Relaxed crystal structures

Sc3MgRu2 (P4/mmm), relaxed in PBEsol:
{"group": "P4/mmm", "cell": {"a": 3.207, "c": 10.741}, "sites": [["Sc", "1a", 0, 0, 0], ["Sc", "2g", 0, 0, 0.2853], ["Mg", "1d", 0.5, 0.5, 0.5], ["Ru", "2h", 0.5, 0.5, 0.1523]]}
